Relaxed structures from a DFT study of a vacancy of O at the 180° domain wall on (10-10) in wurtzite ZnO

They can include metastable forms and reference structures, such as a clean host or a free molecule. Learned potentials proposed many of the starting structures, and made any amorphous part.

The defect with the wall at one place (O215Zn216, charge +2), relaxed in r2SCAN+rVV10:
431
Lattice="15.5852 0 0 0 12.9039 0 0.0026 1.6118 25.273" pbc="T T T"
O 2.939 2.331 0.973
Zn 4.965 2.331 0.985
O 8.132 2.331 0.976
Zn 10.157 2.331 0.989
O 13.332 2.331 0.978
Zn 15.358 2.331 0.987
O 2.939 5.557 0.973
Zn 4.965 5.557 0.985
O 8.131 5.557 0.976
Zn 10.156 5.556 0.99
O 13.331 5.556 0.98
Zn 15.356 5.556 0.992
O 2.939 8.783 0.972
Zn 4.965 8.783 0.985
O 8.131 8.783 0.975
Zn 10.157 8.783 0.989
O 13.332 8.783 0.977
Zn 15.357 8.784 0.986
O 2.939 12.008 0.973
Zn 4.965 12.008 0.985
O 8.132 12.008 0.976
Zn 10.158 12.008 0.989
O 13.333 12.008 0.978
Zn 15.358 12.008 0.986
O 0.369 0.717 1.894
Zn 2.342 0.718 1.88
O 5.557 0.718 1.898
Zn 7.531 0.717 1.879
O 10.755 0.718 1.898
Zn 12.728 0.718 1.879
O 0.368 3.943 1.899
Zn 2.342 3.944 1.88
O 5.557 3.944 1.899
Zn 7.53 3.944 1.879
O 10.754 3.944 1.899
Zn 12.728 3.943 1.881
O 0.369 7.171 1.895
Zn 2.343 7.17 1.881
O 5.556 7.17 1.899
Zn 7.53 7.17 1.879
O 10.753 7.17 1.898
Zn 12.726 7.171 1.878
O 0.368 10.396 1.897
Zn 2.342 10.395 1.881
O 5.557 10.396 1.899
Zn 7.531 10.395 1.879
O 10.755 10.395 1.898
Zn 12.728 10.396 1.879
O 2.956 0.718 3.758
Zn 4.925 0.718 3.76
O 8.148 0.718 3.756
Zn 10.116 0.718 3.757
O 13.348 0.718 3.755
Zn 15.316 0.717 3.752
O 2.956 3.946 3.758
Zn 4.924 3.945 3.761
O 8.147 3.946 3.756
Zn 10.115 3.945 3.758
O 13.348 3.944 3.756
Zn 15.316 3.945 3.758
O 2.956 7.17 3.759
Zn 4.925 7.17 3.762
O 8.146 7.17 3.756
Zn 10.114 7.17 3.757
O 13.347 7.17 3.753
Zn 15.315 7.17 3.753
O 2.956 10.394 3.758
Zn 4.925 10.395 3.76
O 8.147 10.394 3.755
Zn 10.115 10.394 3.757
O 13.348 10.395 3.755
Zn 15.316 10.394 3.757
O 0.361 2.329 4.681
Zn 2.33 2.332 4.669
O 5.549 2.331 4.689
Zn 7.517 2.332 4.665
O 10.746 2.331 4.682
Zn 12.713 2.331 4.661
O 0.36 5.559 4.683
Zn 2.329 5.558 4.673
O 5.547 5.557 4.693
Zn 7.516 5.558 4.669
O 10.744 5.558 4.683
Zn 12.712 5.558 4.661
O 0.36 8.781 4.683
Zn 2.329 8.782 4.674
O 5.547 8.783 4.693
Zn 7.516 8.782 4.669
O 10.744 8.782 4.684
Zn 12.712 8.781 4.661
O 0.361 12.01 4.681
Zn 2.33 12.007 4.669
O 5.549 12.008 4.689
Zn 7.517 12.007 4.665
O 10.746 12.008 4.681
Zn 12.713 12.008 4.661
O 2.959 2.333 6.549
O 8.148 2.334 6.54
Zn 10.12 2.334 6.541
O 13.347 2.33 6.539
Zn 15.317 2.325 6.534
O 8.147 5.56 6.543
Zn 10.119 5.561 6.544
O 13.347 5.56 6.536
Zn 15.317 5.567 6.537
O 8.147 8.78 6.543
Zn 10.119 8.778 6.544
O 13.347 8.779 6.536
Zn 15.317 8.772 6.537
O 2.959 12.006 6.549
O 8.148 12.005 6.54
Zn 10.12 12.005 6.541
O 13.347 12.009 6.538
Zn 15.317 12.014 6.534
Zn 4.937 2.332 6.554
O 2.951 5.558 6.554
Zn 4.928 5.558 6.556
O 2.951 8.781 6.555
Zn 4.929 8.781 6.556
Zn 4.937 12.007 6.554
Zn 2.367 0.718 7.435
Zn 7.559 0.718 7.433
Zn 12.739 0.717 7.425
O 0.333 3.944 7.446
Zn 2.364 3.943 7.449
Zn 7.551 3.947 7.441
Zn 12.746 3.947 7.425
Zn 7.547 7.17 7.447
Zn 12.745 7.17 7.436
O 0.333 10.395 7.447
Zn 2.364 10.396 7.449
Zn 7.551 10.393 7.441
Zn 12.745 10.392 7.425
O 0.34 0.717 7.464
O 5.531 0.718 7.475
O 10.72 0.717 7.456
O 5.524 3.944 7.478
O 10.725 3.946 7.457
O 0.326 7.17 7.482
Zn 2.355 7.17 7.457
O 5.521 7.17 7.478
O 10.723 7.17 7.467
O 5.524 10.395 7.479
O 10.725 10.393 7.457
Zn 0.394 0.717 9.402
O 2.408 0.717 9.422
Zn 5.605 0.717 9.424
O 7.624 0.717 9.407
Zn 10.752 0.717 9.401
O 12.791 0.717 9.405
O 2.372 3.931 9.435
O 7.608 3.949 9.414
Zn 0.344 3.976 9.371
Zn 5.588 3.955 9.43
Zn 10.763 3.96 9.402
O 12.801 3.951 9.402
Zn 0.361 7.169 9.432
O 2.385 7.169 9.433
Zn 5.566 7.169 9.431
O 7.592 7.169 9.418
Zn 10.765 7.169 9.417
O 12.797 7.169 9.409
Zn 0.344 10.363 9.371
O 2.372 10.407 9.436
Zn 5.588 10.384 9.431
O 7.608 10.39 9.414
Zn 10.763 10.379 9.402
O 12.801 10.387 9.402
Zn 3.063 2.327 10.284
Zn 8.206 2.336 10.306
O 10.189 2.337 10.324
Zn 13.366 2.334 10.288
O 15.355 2.323 10.33
Zn 3 5.553 10.32
Zn 8.207 5.563 10.318
O 10.184 5.558 10.346
Zn 13.381 5.562 10.318
Zn 3 8.785 10.32
Zn 8.207 8.776 10.318
O 10.184 8.781 10.346
Zn 13.381 8.776 10.318
Zn 3.063 12.011 10.284
Zn 8.206 12.003 10.306
O 10.189 12.002 10.324
Zn 13.366 12.005 10.288
O 15.355 12.016 10.33
O 5.015 2.329 10.357
O 15.365 5.548 10.367
O 4.97 5.554 10.353
O 4.97 8.784 10.353
O 15.365 8.791 10.367
O 5.015 12.01 10.357
Zn 0.577 2.688 11.994
Zn 0.577 11.65 11.994
O 2.42 2.327 12.201
Zn 5.676 2.324 12.213
O 7.646 2.32 12.204
Zn 10.773 2.388 12.172
O 12.801 2.351 12.186
O 2.386 5.543 12.21
Zn 0.424 5.605 12.221
Zn 5.637 5.564 12.203
O 7.601 5.559 12.197
Zn 10.813 5.571 12.204
O 12.788 5.558 12.199
Zn 0.424 8.734 12.221
O 2.386 8.796 12.21
Zn 5.637 8.774 12.203
O 7.601 8.78 12.198
Zn 10.813 8.767 12.204
O 12.788 8.78 12.199
Zn 10.774 11.95 12.173
O 2.42 12.011 12.201
Zn 5.676 12.014 12.213
O 7.646 12.018 12.204
O 12.801 11.987 12.186
O 5.034 3.936 13.134
Zn 3.085 3.965 13.146
Zn 8.221 3.957 13.134
O 10.201 3.959 13.147
Zn 13.393 3.966 13.145
Zn 3.028 7.169 13.129
O 4.993 7.169 13.134
Zn 8.222 7.169 13.135
O 10.196 7.169 13.146
Zn 13.386 7.169 13.143
Zn 3.085 10.373 13.146
O 5.034 10.402 13.134
Zn 8.221 10.382 13.134
O 10.201 10.379 13.147
Zn 13.393 10.373 13.145
Zn 3.057 13.621 13.131
O 5.013 13.621 13.137
Zn 8.294 13.621 13.131
O 10.313 13.621 13.138
Zn 12.918 13.621 13.133
O 15.378 3.945 13.159
O 15.365 7.169 13.169
O 15.378 10.393 13.159
O 2.419 3.937 14.989
O 7.618 3.946 14.998
O 12.795 3.945 14.999
Zn 0.46 3.966 15.023
Zn 5.653 3.953 15.008
Zn 10.815 3.958 15.016
Zn 0.43 7.169 15.032
O 2.398 7.169 14.989
Zn 5.629 7.169 15.001
O 7.598 7.169 14.994
Zn 10.814 7.169 15.014
O 12.789 7.169 15.005
Zn 0.46 10.372 15.023
O 2.419 10.401 14.989
Zn 5.653 10.385 15.008
O 7.618 10.392 14.998
Zn 10.815 10.379 15.016
O 12.795 10.393 14.999
O 2.423 13.621 14.993
Zn 5.681 13.621 14.994
O 7.654 13.621 14.985
O 12.812 13.621 15.022
Zn 10.78 13.621 15.074
Zn 0.581 13.621 15.437
O 5.038 2.324 15.922
Zn 8.229 2.34 15.945
O 10.208 2.344 15.949
Zn 3.09 2.358 15.941
O 15.382 2.352 15.938
Zn 3.035 5.565 15.936
O 5.001 5.554 15.925
Zn 8.224 5.564 15.942
O 10.195 5.56 15.942
Zn 13.41 5.563 15.948
O 15.385 5.551 15.938
Zn 3.035 8.773 15.936
O 5.001 8.783 15.925
Zn 8.224 8.773 15.942
O 10.195 8.778 15.942
Zn 13.41 8.775 15.948
O 15.385 8.787 15.938
Zn 3.09 11.98 15.941
O 5.038 12.014 15.922
Zn 8.229 11.998 15.945
O 10.208 11.993 15.949
O 15.382 11.986 15.938
Zn 13.398 2.354 15.957
Zn 13.398 11.984 15.957
O 2.393 2.326 17.768
Zn 5.639 2.329 17.808
O 7.606 2.329 17.795
Zn 10.818 2.338 17.829
O 12.796 2.332 17.804
Zn 0.426 5.566 17.813
O 2.396 5.553 17.784
Zn 5.622 5.557 17.801
O 7.592 5.556 17.793
Zn 10.811 5.561 17.814
O 12.785 5.557 17.797
Zn 0.426 8.771 17.813
O 2.396 8.784 17.784
Zn 5.622 8.78 17.801
O 7.592 8.782 17.793
Zn 10.811 8.776 17.814
O 12.785 8.78 17.797
O 2.393 12.011 17.768
Zn 5.64 12.009 17.808
O 7.607 12.009 17.795
Zn 10.818 11.999 17.829
O 12.796 12.006 17.804
Zn 0.427 2.368 17.863
Zn 0.427 11.97 17.863
Zn 3.026 3.944 18.727
O 4.993 3.939 18.715
Zn 8.219 3.948 18.737
O 10.191 3.948 18.736
Zn 13.398 3.954 18.749
O 15.373 3.963 18.741
Zn 3.021 7.169 18.729
O 4.99 7.169 18.718
Zn 8.213 7.169 18.735
O 10.184 7.169 18.734
Zn 13.405 7.169 18.742
O 15.377 7.169 18.731
Zn 3.026 10.394 18.727
O 4.993 10.399 18.715
Zn 8.219 10.389 18.736
O 10.191 10.389 18.736
Zn 13.398 10.383 18.749
O 15.373 10.375 18.741
Zn 3.028 13.621 18.726
O 4.993 13.621 18.716
Zn 8.228 13.621 18.738
O 10.199 13.621 18.731
Zn 13.41 13.621 18.745
O 15.389 13.621 18.707
O 2.39 3.94 20.576
Zn 5.614 3.943 20.593
O 7.584 3.943 20.587
Zn 10.805 3.946 20.612
O 12.778 3.944 20.599
Zn 0.42 3.951 20.617
Zn 0.418 7.169 20.604
O 2.389 7.168 20.58
Zn 5.611 7.169 20.593
O 7.582 7.169 20.587
Zn 10.804 7.169 20.606
O 12.777 7.169 20.593
Zn 0.42 10.386 20.617
O 2.39 10.397 20.576
Zn 5.614 10.395 20.593
O 7.584 10.395 20.587
Zn 10.805 10.391 20.611
O 12.778 10.393 20.599
Zn 0.419 13.621 20.6
O 2.389 13.621 20.572
Zn 5.616 13.621 20.594
O 7.587 13.621 20.585
Zn 10.811 13.621 20.609
O 12.786 13.621 20.592
Zn 3.02 2.328 21.512
O 4.987 2.329 21.51
Zn 8.213 2.33 21.518
O 10.182 2.329 21.521
Zn 13.408 2.331 21.526
O 15.378 2.328 21.512
Zn 3.019 5.555 21.512
O 4.985 5.555 21.511
Zn 8.21 5.557 21.519
O 10.178 5.557 21.525
Zn 13.406 5.559 21.527
O 15.374 5.56 21.525
Zn 3.019 8.782 21.512
O 4.985 8.783 21.511
Zn 8.21 8.781 21.519
O 10.178 8.78 21.525
Zn 13.406 8.778 21.527
O 15.374 8.777 21.525
Zn 3.02 12.009 21.512
O 4.987 12.008 21.51
Zn 8.213 12.007 21.518
O 10.182 12.009 21.521
Zn 13.408 12.006 21.525
O 15.378 12.009 21.512
Zn 0.408 2.329 23.394
O 2.382 2.329 23.368
Zn 5.602 2.329 23.39
O 7.575 2.329 23.375
Zn 10.796 2.33 23.399
O 12.771 2.329 23.38
Zn 0.409 5.557 23.401
O 2.383 5.555 23.37
Zn 5.6 5.555 23.39
O 7.574 5.555 23.376
Zn 10.795 5.556 23.401
O 12.77 5.556 23.383
Zn 0.409 8.78 23.402
O 2.383 8.782 23.37
Zn 5.6 8.782 23.39
O 7.574 8.782 23.376
Zn 10.795 8.781 23.401
O 12.77 8.781 23.382
Zn 0.408 12.008 23.393
O 2.382 12.008 23.368
Zn 5.601 12.008 23.389
O 7.575 12.008 23.374
Zn 10.796 12.008 23.399
O 12.771 12.008 23.379
Zn 2.977 3.942 24.285
O 5.001 3.942 24.295
Zn 8.169 3.943 24.288
O 10.195 3.942 24.301
Zn 13.366 3.943 24.292
O 15.392 3.941 24.297
Zn 2.977 7.169 24.285
O 5.001 7.169 24.295
Zn 8.168 7.169 24.288
O 10.193 7.169 24.302
Zn 13.366 7.168 24.294
O 15.392 7.168 24.302
Zn 2.977 10.396 24.285
O 5.001 10.395 24.295
Zn 8.169 10.395 24.288
O 10.194 10.395 24.3
Zn 13.366 10.395 24.291
O 15.392 10.397 24.296
Zn 2.977 13.62 24.285
O 5.001 13.621 24.295
Zn 8.17 13.621 24.288
O 10.196 13.62 24.3
Zn 13.366 13.62 24.292
O 15.392 13.62 24.295

The defect with the wall at one place (O215Zn216, charge +2), relaxed in r2SCAN+rVV10:
431
Lattice="15.5852 0 0 0 12.9039 0 0.0026 1.6118 25.273" pbc="T T T"
O 2.944 2.331 0.971
Zn 4.971 2.331 0.981
O 8.137 2.331 0.977
Zn 10.162 2.331 0.989
O 13.336 2.331 0.982
Zn 15.361 2.331 0.987
O 2.945 5.557 0.97
Zn 4.971 5.557 0.981
O 8.136 5.557 0.977
Zn 10.161 5.557 0.99
O 13.335 5.557 0.982
Zn 15.36 5.557 0.99
O 2.945 8.783 0.97
Zn 4.971 8.782 0.981
O 8.137 8.783 0.977
Zn 10.162 8.783 0.989
O 13.336 8.783 0.98
Zn 15.361 8.783 0.986
O 2.945 12.008 0.972
Zn 4.971 12.008 0.981
O 8.138 12.008 0.977
Zn 10.163 12.008 0.989
O 13.337 12.008 0.981
Zn 15.362 12.008 0.986
O 0.375 0.717 1.893
Zn 2.349 0.718 1.878
O 5.565 0.718 1.894
Zn 7.539 0.718 1.882
O 10.761 0.718 1.899
Zn 12.735 0.718 1.884
O 0.374 3.944 1.897
Zn 2.348 3.945 1.878
O 5.564 3.944 1.894
Zn 7.539 3.944 1.882
O 10.76 3.944 1.9
Zn 12.734 3.944 1.885
O 0.374 7.171 1.894
Zn 2.349 7.17 1.878
O 5.564 7.17 1.895
Zn 7.539 7.17 1.883
O 10.76 7.17 1.899
Zn 12.733 7.17 1.883
O 0.374 10.395 1.896
Zn 2.348 10.395 1.879
O 5.565 10.395 1.894
Zn 7.539 10.395 1.882
O 10.761 10.395 1.899
Zn 12.735 10.395 1.884
O 2.967 0.718 3.755
Zn 4.935 0.717 3.755
O 8.16 0.718 3.757
Zn 10.128 0.718 3.758
O 13.357 0.718 3.759
Zn 15.326 0.718 3.751
O 2.967 3.947 3.754
Zn 4.935 3.946 3.755
O 8.159 3.945 3.757
Zn 10.127 3.945 3.759
O 13.357 3.945 3.759
Zn 15.325 3.947 3.755
O 2.967 7.17 3.753
Zn 4.935 7.17 3.757
O 8.159 7.17 3.757
Zn 10.126 7.17 3.759
O 13.356 7.17 3.757
Zn 15.324 7.17 3.751
O 2.967 10.392 3.754
Zn 4.935 10.393 3.755
O 8.159 10.394 3.757
Zn 10.127 10.394 3.759
O 13.357 10.394 3.759
Zn 15.326 10.392 3.754
O 0.373 2.331 4.677
Zn 2.345 2.333 4.668
O 5.563 2.331 4.684
Zn 7.534 2.331 4.673
O 10.759 2.33 4.686
Zn 12.73 2.332 4.671
O 0.372 5.561 4.684
Zn 2.344 5.559 4.675
O 5.562 5.557 4.689
Zn 7.534 5.557 4.676
O 10.758 5.557 4.689
Zn 12.729 5.559 4.674
O 0.372 8.779 4.684
Zn 2.344 8.78 4.675
O 5.562 8.782 4.689
Zn 7.534 8.782 4.676
O 10.758 8.782 4.689
Zn 12.729 8.781 4.675
O 0.373 12.008 4.677
Zn 2.345 12.006 4.668
O 5.563 12.008 4.684
Zn 7.534 12.008 4.673
O 10.76 12.008 4.686
Zn 12.73 12.007 4.671
O 2.968 2.335 6.544
Zn 4.942 2.333 6.539
O 8.157 2.333 6.547
Zn 10.126 2.333 6.537
O 13.358 2.333 6.548
Zn 15.328 2.333 6.525
O 2.965 5.562 6.55
Zn 4.938 5.559 6.545
O 8.155 5.558 6.55
Zn 10.125 5.561 6.542
O 13.359 5.56 6.547
Zn 15.329 5.57 6.533
Zn 4.938 8.78 6.545
O 8.155 8.781 6.55
Zn 10.125 8.778 6.542
O 13.359 8.779 6.547
Zn 15.329 8.769 6.534
O 2.968 12.004 6.544
Zn 4.942 12.006 6.54
O 8.157 12.005 6.547
Zn 10.126 12.006 6.537
O 13.358 12.006 6.547
Zn 15.328 12.005 6.525
O 2.965 8.777 6.55
Zn 2.343 0.718 7.437
Zn 12.715 0.718 7.44
Zn 12.716 3.949 7.445
Zn 12.716 10.39 7.445
O 0.373 0.717 7.462
O 5.563 0.717 7.474
Zn 7.532 0.717 7.453
O 10.751 0.718 7.476
O 0.375 3.948 7.459
Zn 2.346 3.948 7.457
O 5.554 3.943 7.485
Zn 7.523 3.946 7.459
O 10.752 3.944 7.476
O 0.365 7.17 7.5
Zn 2.336 7.169 7.47
O 5.552 7.169 7.489
Zn 7.521 7.169 7.464
O 10.754 7.17 7.483
Zn 12.721 7.17 7.461
O 0.375 10.392 7.459
Zn 2.346 10.391 7.457
O 5.554 10.395 7.485
Zn 7.523 10.393 7.459
O 10.752 10.395 7.476
O 2.991 0.717 9.317
Zn 4.978 0.717 9.338
O 8.156 0.717 9.335
Zn 10.124 0.717 9.33
O 13.351 0.717 9.325
Zn 15.31 0.717 9.294
O 2.964 3.95 9.344
Zn 4.949 3.949 9.349
O 8.154 3.945 9.336
Zn 10.123 3.954 9.33
O 13.355 3.952 9.326
Zn 15.317 3.977 9.287
O 8.153 7.169 9.337
Zn 10.124 7.169 9.34
O 13.359 7.169 9.337
O 2.964 10.389 9.344
Zn 4.949 10.39 9.349
O 8.154 10.394 9.336
Zn 10.123 10.385 9.33
O 13.355 10.387 9.327
Zn 15.317 10.362 9.288
O 2.951 7.169 9.354
Zn 4.933 7.169 9.351
Zn 15.329 7.169 9.359
O 0.354 2.328 10.207
Zn 2.42 2.317 10.21
Zn 7.565 2.333 10.236
Zn 12.75 2.338 10.202
Zn 7.557 5.559 10.241
Zn 12.746 5.562 10.234
Zn 7.557 8.78 10.241
Zn 12.746 8.777 10.234
O 0.354 12.011 10.207
Zn 2.42 12.022 10.21
Zn 7.565 12.006 10.236
Zn 12.75 12.001 10.202
O 5.535 2.332 10.277
O 10.738 2.332 10.25
O 0.329 5.542 10.293
Zn 2.366 5.557 10.256
O 5.529 5.559 10.273
O 10.726 5.555 10.262
O 0.329 8.797 10.293
Zn 2.366 8.782 10.256
O 5.529 8.78 10.273
O 10.726 8.783 10.262
O 5.535 12.007 10.277
O 10.738 12.007 10.25
Zn 0.435 2.709 12.036
Zn 0.435 11.629 12.037
O 2.349 2.329 12.209
Zn 5.619 2.321 12.233
O 7.647 2.32 12.209
O 12.863 2.344 12.184
Zn 10.733 2.376 12.18
O 2.384 5.545 12.23
Zn 0.368 5.611 12.247
Zn 5.586 5.559 12.229
O 7.609 5.555 12.21
Zn 10.755 5.571 12.215
O 12.791 5.562 12.203
Zn 0.368 8.727 12.247
O 2.384 8.793 12.23
Zn 5.586 8.779 12.229
O 7.609 8.783 12.21
Zn 10.755 8.767 12.215
O 12.791 8.776 12.203
O 2.349 12.01 12.209
Zn 5.619 12.017 12.233
O 7.647 12.019 12.209
Zn 10.732 11.963 12.18
O 12.862 11.995 12.184
Zn 3.043 3.946 13.13
O 4.998 3.931 13.137
O 10.194 3.949 13.144
Zn 8.208 3.951 13.123
Zn 13.344 3.974 13.147
Zn 3.009 7.169 13.127
O 4.977 7.169 13.141
Zn 8.198 7.169 13.125
O 10.176 7.169 13.149
Zn 13.359 7.169 13.137
Zn 3.043 10.392 13.13
O 4.998 10.407 13.137
Zn 8.208 10.387 13.123
O 10.194 10.389 13.144
Zn 13.344 10.364 13.147
Zn 3.002 13.621 13.106
O 4.966 13.621 13.135
Zn 8.272 13.621 13.118
O 10.292 13.621 13.133
Zn 12.973 13.621 13.123
O 15.335 3.971 13.199
O 15.34 7.169 13.189
O 15.335 10.367 13.199
O 2.406 3.936 14.991
O 7.606 3.944 14.992
O 12.774 3.944 15.01
Zn 5.642 3.952 15.008
Zn 10.798 3.955 15.023
Zn 0.422 7.169 15.049
O 2.386 7.169 14.996
Zn 5.621 7.169 15.009
O 7.586 7.169 14.994
Zn 10.802 7.169 15.019
O 12.773 7.169 15.007
O 2.406 10.403 14.991
Zn 5.642 10.386 15.008
O 7.606 10.394 14.992
Zn 10.798 10.383 15.023
O 12.774 10.394 15.01
O 2.412 13.621 14.991
Zn 5.661 13.621 14.99
O 7.631 13.621 14.976
O 12.807 13.621 15.013
Zn 0.453 3.968 15.054
Zn 0.453 10.37 15.054
Zn 10.782 13.621 15.064
Zn 0.575 13.621 15.441
O 5.027 2.324 15.92
Zn 8.215 2.336 15.937
O 10.194 2.337 15.945
O 15.369 2.348 15.944
Zn 3.079 2.355 15.938
Zn 3.026 5.563 15.934
O 4.992 5.553 15.925
Zn 8.208 5.563 15.937
O 10.18 5.559 15.941
Zn 13.395 5.564 15.949
Zn 3.026 8.775 15.934
O 4.992 8.785 15.925
Zn 8.208 8.775 15.937
O 10.18 8.779 15.941
Zn 13.395 8.774 15.949
Zn 3.079 11.983 15.937
O 5.027 12.015 15.92
Zn 8.215 12.002 15.937
O 10.195 12.001 15.945
O 15.369 11.99 15.944
Zn 13.386 2.352 15.957
O 15.37 5.555 15.952
O 15.37 8.783 15.952
Zn 13.386 11.986 15.957
O 2.384 2.325 17.768
Zn 5.632 2.328 17.806
O 7.598 2.328 17.791
Zn 10.807 2.336 17.826
O 12.784 2.331 17.805
Zn 0.419 5.567 17.824
O 2.388 5.553 17.784
Zn 5.614 5.556 17.801
O 7.583 5.555 17.791
Zn 10.8 5.561 17.813
O 12.773 5.558 17.8
Zn 0.419 8.77 17.824
O 2.388 8.785 17.784
Zn 5.614 8.782 17.801
O 7.583 8.783 17.791
Zn 10.8 8.777 17.813
O 12.773 8.78 17.8
O 2.384 12.013 17.767
Zn 5.632 12.01 17.806
O 7.598 12.01 17.791
Zn 10.807 12.002 17.826
O 12.784 12.007 17.805
Zn 0.419 2.366 17.868
Zn 0.419 11.972 17.868
Zn 3.018 3.943 18.726
O 4.985 3.938 18.714
Zn 8.211 3.947 18.733
O 10.182 3.947 18.734
Zn 13.388 3.953 18.749
O 15.363 3.961 18.744
Zn 3.014 7.169 18.727
O 4.983 7.169 18.716
Zn 8.203 7.169 18.733
O 10.175 7.169 18.733
Zn 13.395 7.169 18.744
O 15.368 7.169 18.739
Zn 3.019 10.395 18.726
O 4.985 10.4 18.714
Zn 8.211 10.391 18.733
O 10.182 10.391 18.734
Zn 13.388 10.384 18.749
O 15.363 10.377 18.744
Zn 3.021 13.621 18.725
O 4.986 13.621 18.714
Zn 8.219 13.621 18.736
O 10.19 13.621 18.73
Zn 13.401 13.621 18.746
O 15.38 13.621 18.712
O 2.384 3.94 20.575
Zn 5.609 3.942 20.591
O 7.579 3.942 20.585
Zn 10.799 3.945 20.609
O 12.772 3.943 20.6
Zn 0.414 3.951 20.619
Zn 0.413 7.169 20.61
O 2.384 7.169 20.579
Zn 5.606 7.169 20.591
O 7.577 7.169 20.586
Zn 10.798 7.169 20.605
O 12.77 7.169 20.596
Zn 0.414 10.387 20.619
O 2.384 10.398 20.575
Zn 5.609 10.395 20.591
O 7.579 10.396 20.585
Zn 10.799 10.392 20.609
O 12.772 10.394 20.599
Zn 0.413 13.621 20.603
O 2.384 13.621 20.572
Zn 5.611 13.621 20.592
O 7.581 13.621 20.584
Zn 10.805 13.621 20.608
O 12.779 13.621 20.594
Zn 3.016 2.329 21.512
O 4.983 2.329 21.508
Zn 8.209 2.33 21.517
O 10.178 2.329 21.521
Zn 13.403 2.331 21.527
O 15.373 2.328 21.515
Zn 3.015 5.555 21.511
O 4.982 5.554 21.508
Zn 8.206 5.556 21.517
O 10.174 5.557 21.523
Zn 13.401 5.559 21.528
O 15.369 5.559 21.527
Zn 3.015 8.783 21.51
O 4.982 8.783 21.508
Zn 8.206 8.781 21.517
O 10.174 8.781 21.523
Zn 13.4 8.779 21.528
O 15.369 8.779 21.526
Zn 3.016 12.009 21.511
O 4.983 12.009 21.508
Zn 8.209 12.008 21.517
O 10.177 12.009 21.52
Zn 13.403 12.006 21.526
O 15.373 12.009 21.514
Zn 0.407 2.329 23.395
O 2.381 2.329 23.368
Zn 5.601 2.329 23.387
O 7.575 2.329 23.375
Zn 10.795 2.33 23.398
O 12.77 2.33 23.383
Zn 0.408 5.557 23.402
O 2.381 5.555 23.369
Zn 5.6 5.555 23.386
O 7.574 5.555 23.376
Zn 10.793 5.556 23.399
O 12.768 5.556 23.385
Zn 0.408 8.781 23.402
O 2.381 8.783 23.368
Zn 5.6 8.782 23.386
O 7.574 8.782 23.376
Zn 10.793 8.781 23.399
O 12.768 8.781 23.384
Zn 0.407 12.009 23.394
O 2.381 12.009 23.367
Zn 5.601 12.008 23.386
O 7.575 12.008 23.375
Zn 10.794 12.008 23.398
O 12.769 12.008 23.382
Zn 2.978 3.942 24.284
O 5.002 3.942 24.291
Zn 8.17 3.943 24.289
O 10.195 3.942 24.3
Zn 13.365 3.943 24.295
O 15.392 3.941 24.297
Zn 2.978 7.169 24.282
O 5.002 7.169 24.291
Zn 8.169 7.169 24.289
O 10.194 7.169 24.302
Zn 13.365 7.169 24.296
O 15.391 7.169 24.302
Zn 2.978 10.396 24.282
O 5.002 10.395 24.291
Zn 8.169 10.395 24.289
O 10.195 10.395 24.3
Zn 13.365 10.395 24.293
O 15.391 10.397 24.296
Zn 2.978 13.621 24.284
O 5.002 13.621 24.291
Zn 8.17 13.621 24.289
O 10.196 13.621 24.3
Zn 13.365 13.62 24.294
O 15.391 13.62 24.296
